Relaxed surfaces of MgGaF6NO (Ima2)

Miller indices refer to the conventional cell with roughly a = 7.1 Å, b = 10.2 Å, c = 7.2 Å. A slab's termination, or an adsorbate's site, needn't be the most stable one. Unless it was free, the lattice is the bulk crystal's, which may come from another functional.

A (110) slab (48 F, 8 Ga, 8 Mg, 8 N and 8 O atoms), relaxed in r2SCAN with the first 30 atoms held:
80
Lattice="7.2193 0 0 -0.0925 12.5572 0 0 0 26.111" pbc="T T F"
Mg 3.706 2.009 11.242
Ga 5.502 5.155 11.231
Mg 0.05 8.288 11.242
Ga 1.846 11.433 11.231
Ga 0.083 1.999 11.254
Ga 3.647 8.278 11.254
F 3.272 0.133 11.597
F 0.569 0.167 11.612
F 4.133 6.446 11.612
F 6.836 6.412 11.597
F 1.847 2.52 11.653
F 5.411 8.798 11.653
F 6.892 2.241 13.061
F 5.548 4.674 13.05
F 3.236 8.52 13.061
F 1.892 10.953 13.05
F 4.028 2.218 13.196
F 0.372 8.497 13.196
O 1.22 5.507 13.747
O 4.783 11.785 13.747
N 2.271 2.642 14.128
N 5.834 8.92 14.128
Mg 5.526 3.069 14.193
Mg 1.87 9.348 14.193
N 0.286 5.689 14.258
N 3.849 11.968 14.258
O 1.969 1.739 14.639
O 5.532 8.018 14.639
F 7.006 3.952 15.19
F 3.35 10.231 15.19
F 2.519 1.776 6.863
F 6.082 8.055 6.863
O 4.636 2.941 7.404
O 0.98 9.219 7.404
F 3.787 6.224 7.496
F 0.131 12.503 7.496
N 3.601 3.076 7.736
N -0.055 9.355 7.736
Mg 1.754 0.877 8.372
Mg 5.318 7.156 8.372
N 6.002 0.086 8.649
N 2.346 6.365 8.649
F 3.269 1.701 9.32
O 2.312 5.477 9.283
F 6.832 7.98 9.32
O 5.875 11.756 9.283
F 0.458 1.794 9.421
F 5.553 5.564 9.392
F 4.021 8.072 9.421
F 1.897 11.843 9.392
F 5.558 1.446 10.902
F 6.875 3.833 10.895
F 4.179 3.884 10.877
F 1.903 7.725 10.902
F 3.219 10.111 10.895
F 0.523 10.162 10.877
F 4.012 3.902 15.232
F 0.356 10.181 15.232
F 5.564 1.568 15.4
F 1.908 7.847 15.4
F 0.536 6.068 16.526
F 4.1 12.347 16.526
F 3.312 6.038 16.748
F 6.875 12.317 16.748
Ga 3.759 4.254 17.024
Ga 0.103 10.532 17.024
Mg 0.06 4.258 17.136
Mg 3.623 10.537 17.136
Ga 5.531 1.082 17.215
Ga 1.876 7.36 17.215
F 1.98 3.856 17.263
F 5.543 10.135 17.263
F 6.829 2.413 17.536
F 4.138 2.475 17.49
F 3.173 8.692 17.536
F 0.482 8.754 17.49
F 5.429 4.758 17.584
F 1.773 11.037 17.584
F 5.336 0.317 18.794
F 1.68 6.596 18.794

A (110) slab (48 F, 8 Ga, 8 Mg, 8 N and 8 O atoms), relaxed in r2SCAN:
80
Lattice="7.2654 0 0 0 12.4775 0 0 0 26.2516" pbc="T T F"
N 3.689 2.431 7.544
N 5.579 5.688 7.673
O 3.687 1.414 7.939
F 0.198 12.143 7.965
O 6.408 6.028 8.308
F 6.026 9.049 8.334
F 1.583 9.149 8.302
Mg 0.138 10.35 8.299
F 5.288 3.447 8.462
F 2.364 3.521 8.515
F 4.023 5.969 8.462
F 3.817 9.692 9.701
F 1.614 1.321 9.771
F 5.981 1.289 9.757
Mg 0.177 0.094 9.936
F 6.168 10.986 9.913
F 1.469 11.008 9.984
F 0.174 3.63 10.051
Ga 2.037 9.196 10.146
F 2.379 7.413 10.191
Ga 5.578 9.196 10.187
Ga 5.616 3.04 10.257
Ga 1.985 3.072 10.29
Mg 3.792 6.117 10.416
F 5.254 7.417 10.358
F 3.802 2.517 10.529
F 0.18 8.856 10.599
F 5.194 4.792 10.806
F 2.43 4.793 10.911
F 0.168 0.154 11.995
F 5.986 2.61 12.033
F 2.465 9.451 11.968
F 5.168 9.506 11.992
F 1.661 2.572 12.064
F 3.8 6.645 12.366
O 3.358 12.147 12.465
O 6.99 6.009 12.597
N 6.295 5.27 12.969
Mg 0.17 1.921 13.104
Mg 3.802 8.531 13.148
N 2.672 11.564 13.064
N 6.305 11.366 13.188
N 2.662 5.182 13.283
O 3.358 4.443 13.655
O 6.99 10.783 13.787
F 0.167 3.807 13.886
F 2.353 7.843 14.219
F 5.294 7.881 14.187
F 1.536 0.947 14.26
F 6.097 1.002 14.283
F 3.801 10.298 14.257
F 6.063 5.659 15.341
F 1.562 5.66 15.446
F 3.813 1.596 15.652
F 0.169 7.935 15.722
Mg 0.159 4.335 15.836
F 1.621 3.035 15.894
Ga 1.983 7.413 15.995
Ga 5.617 7.38 15.961
Ga 1.945 1.256 16.064
Ga 5.67 1.257 16.106
F 6.012 3.039 16.06
F 3.807 6.822 16.201
Mg 3.81 10.358 16.316
F 2.536 11.943 16.339
F 5.102 11.922 16.268
F 5.247 9.131 16.48
F 2.349 9.163 16.494
F 0.184 0.761 16.551
F 5.997 6.931 17.737
F 0.39 4.483 17.79
F 1.655 7.005 17.789
F 5.215 1.303 17.95
F 2.393 1.403 17.918
O 2.775 4.424 17.944
Mg 3.771 0.103 17.953
O 0.054 9.038 18.313
F 3.83 10.786 18.287
N 1.946 4.764 18.579
N 0.057 8.021 18.707

A (011) slab (24 F, 4 Ga, 4 Mg, 4 N and 4 O atoms), relaxed in r2SCAN with the first 15 atoms held:
40
Lattice="7.2193 0 0 3.5782 6.2702 0 0 0 26.077" pbc="T T F"
F 2.327 3.447 10.855
F 5.03 3.473 10.882
F 3.689 5.782 10.882
Ga 3.696 4.243 11.941
N 5.699 1.213 12.461
O 6.634 1.756 12.461
F 3.742 2.693 13.008
F 9.593 5.05 13.008
F 5.05 5.029 13.069
F 5.2 0.924 14.411
F 2.314 0.824 14.564
F 7.261 4.737 14.564
Mg 3.721 2.161 14.905
Ga 5.497 5.288 14.918
Mg 9.119 5.296 14.905
F 8.505 2.843 7.269
N 4.185 0.334 8.424
F 5.129 5.075 8.41
F 3.698 2.681 8.608
F 9.56 5.018 8.608
F 6.012 1.395 8.942
Ga 1.872 3.183 8.94
Mg 0.212 0.022 9.018
Mg 5.523 3.308 9.018
O 3.679 0.04 9.326
F 1.516 1.387 9.448
F 7.354 3.764 9.448
N 7.724 2.389 15.129
F 5.085 3.516 15.336
F 3.753 5.81 15.336
F 2.228 3.39 15.441
O 7.328 2.159 16.108
F 3.852 1.611 16.796
F 5.92 5.534 16.826
F 8.707 5.682 16.796
Ga 3.695 0.049 17.816
N 2.104 3.318 18.414
O 3.028 3.854 18.558
F 2.805 1.113 19.004
F 7.755 5.019 19.004

A (101) slab (24 F, 4 Ga, 4 Mg, 4 N and 4 O atoms), relaxed in r2SCAN with the first 13 atoms held:
40
Lattice="7.2193 0 0 0.0778 7.2189 0 0 0 24.6015" pbc="T T F"
Ga 0.098 3.696 11.018
Mg 3.721 3.681 11.017
N 3.879 0.423 11.404
F 5.566 3.707 11.67
O 4.813 0.111 11.847
F 3.38 2.186 12.287
F 0.493 2.368 12.292
F 0.584 5.044 12.309
F 3.287 5.051 12.346
F 1.922 0.021 12.929
Mg 1.9 1.88 13.583
Ga 1.954 5.476 13.584
N 5.864 2.073 13.97
F 5.993 1.276 6.944
F 4.116 5.991 7.258
N 2.7 5.041 7.775
O 1.847 5.726 7.86
F 5.497 3.682 7.959
Ga 5.603 1.901 8.532
Mg 5.413 5.507 8.646
F 5.554 0.128 9.212
F 4.181 2.226 9.698
F 6.949 2.291 9.755
F 6.925 5.023 9.769
F 3.996 5.177 9.842
F 1.858 3.614 10.447
O 5.605 3.053 14.344
F 1.971 3.738 14.271
F 0.572 5.852 14.789
F 0.37 1.529 14.908
F 3.265 5.932 15.032
F 3.186 1.542 15.072
F 5.342 0.327 15.591
Mg 7.255 7.174 16.019
Ga 3.512 0.13 16.185
F 1.717 0.173 16.776
N 0.64 4.31 16.775
O 1.645 4.38 17.209
F 6.902 5.716 17.297
F 4.192 7.146 17.816

A (001) slab (36 F, 6 Ga, 6 Mg, 6 N and 6 O atoms), relaxed in r2SCAN with the first 28 atoms held:
60
Lattice="7.2508 0 0 0 10.1545 0 0 0 25.2182" pbc="T T F"
Ga 5.438 2.519 10.355
Ga 1.813 7.636 10.355
F 4.075 3.741 10.793
F 6.801 3.741 10.793
F 0.45 6.414 10.793
F 3.176 6.414 10.793
N 1.813 2.65 10.9
N 5.438 7.504 10.9
O 1.813 1.771 11.528
O 5.438 8.383 11.528
F 5.438 1.902 12.183
F 1.813 4.254 12.15
Mg 0 5.077 12.169
Mg 3.625 5.077 12.169
F 5.438 5.9 12.15
F 1.813 8.252 12.183
F 4.103 3.798 13.572
F 6.773 3.798 13.572
F 0.477 6.357 13.572
F 3.148 6.357 13.572
Ga 5.438 2.558 13.987
Ga 1.813 7.596 13.987
F 4.075 1.337 14.425
F 6.801 1.337 14.425
F 0.45 8.818 14.425
F 3.176 8.818 14.425
N 1.813 2.427 14.533
N 5.438 7.728 14.533
F 3.957 1.075 7.069
N 3.849 2.88 7.113
N 0.224 7.274 7.113
F 0.332 9.08 7.069
O 2.933 3.181 7.642
O 6.558 6.973 7.642
F 1.754 0.659 8.631
F 5.454 3.026 8.588
F 1.828 7.129 8.588
F 5.379 9.496 8.631
Mg 3.595 0.068 8.707
Mg 7.221 10.087 8.707
F 4.019 1.32 10.104
F 6.782 1.254 10.071
F 0.394 8.834 10.104
F 3.157 8.901 10.071
O 1.814 3.283 15.188
O 5.44 6.872 15.188
Mg 0 0 15.766
Mg 3.625 0 15.766
F 1.813 0.72 15.795
F 5.438 9.434 15.795
F 5.438 3.271 15.865
F 1.813 6.883 15.865
F 4.032 1.311 17.252
F 6.844 1.311 17.251
F 0.407 8.844 17.252
F 3.218 8.844 17.251
Ga 5.438 2.391 17.461
Ga 1.813 7.763 17.461
F 5.438 3.477 18.792
F 1.813 6.677 18.792
